Relaxed crystal structures

CoC2N4H2 (Pnnm), relaxed in r2SCAN+rVV10:
{"group": "Pnnm", "cell": {"a": 6.509, "b": 8.567, "c": 3.22}, "sites": [["Co", "2a", 0, 0, 0], ["C", "4g", 0.1648, 0.3488, 0], ["N", "4g", 0.0705, 0.2324, 0], ["N", "4g", 0.2795, 0.4727, 0], ["H", "4g", 0.1966, 0.5739, 0]]}

GdBN2 (R-3c), relaxed in r2SCAN+rVV10:
{"group": "R-3c", "cell": {"a": 11.881, "c": 6.694}, "sites": [["Gd", "18e", 0.454, 0, 0.25], ["B", "18e", 0.1212, 0, 0.25], ["N", "18e", 0.2443, 0, 0.25], ["N", "18e", 0.8754, 0, 0.25]]}

Ba3OsN3 (P63/m), relaxed in r2SCAN+rVV10:
{"group": "P6_3/m", "cell": {"a": 8.122, "c": 5.61}, "sites": [["Ba", "6h", 0.3629, 0.1025, 0.25], ["Os", "2c", "1/3", "2/3", 0.25], ["N", "6h", 0.1147, 0.6829, 0.25]]}

CsGdHgTe3 (Cmcm), relaxed in r2SCAN+rVV10:
{"group": "Cmcm", "cell": {"a": 4.512, "b": 16.708, "c": 11.81}, "sites": [["Cs", "4c", 0, 0.2501, 0.25], ["Gd", "4a", 0, 0, 0], ["Hg", "4c", 0, 0.5447, 0.25], ["Te", "4c", 0, 0.9353, 0.25], ["Te", "8f", 0, 0.3731, 0.5443]]}
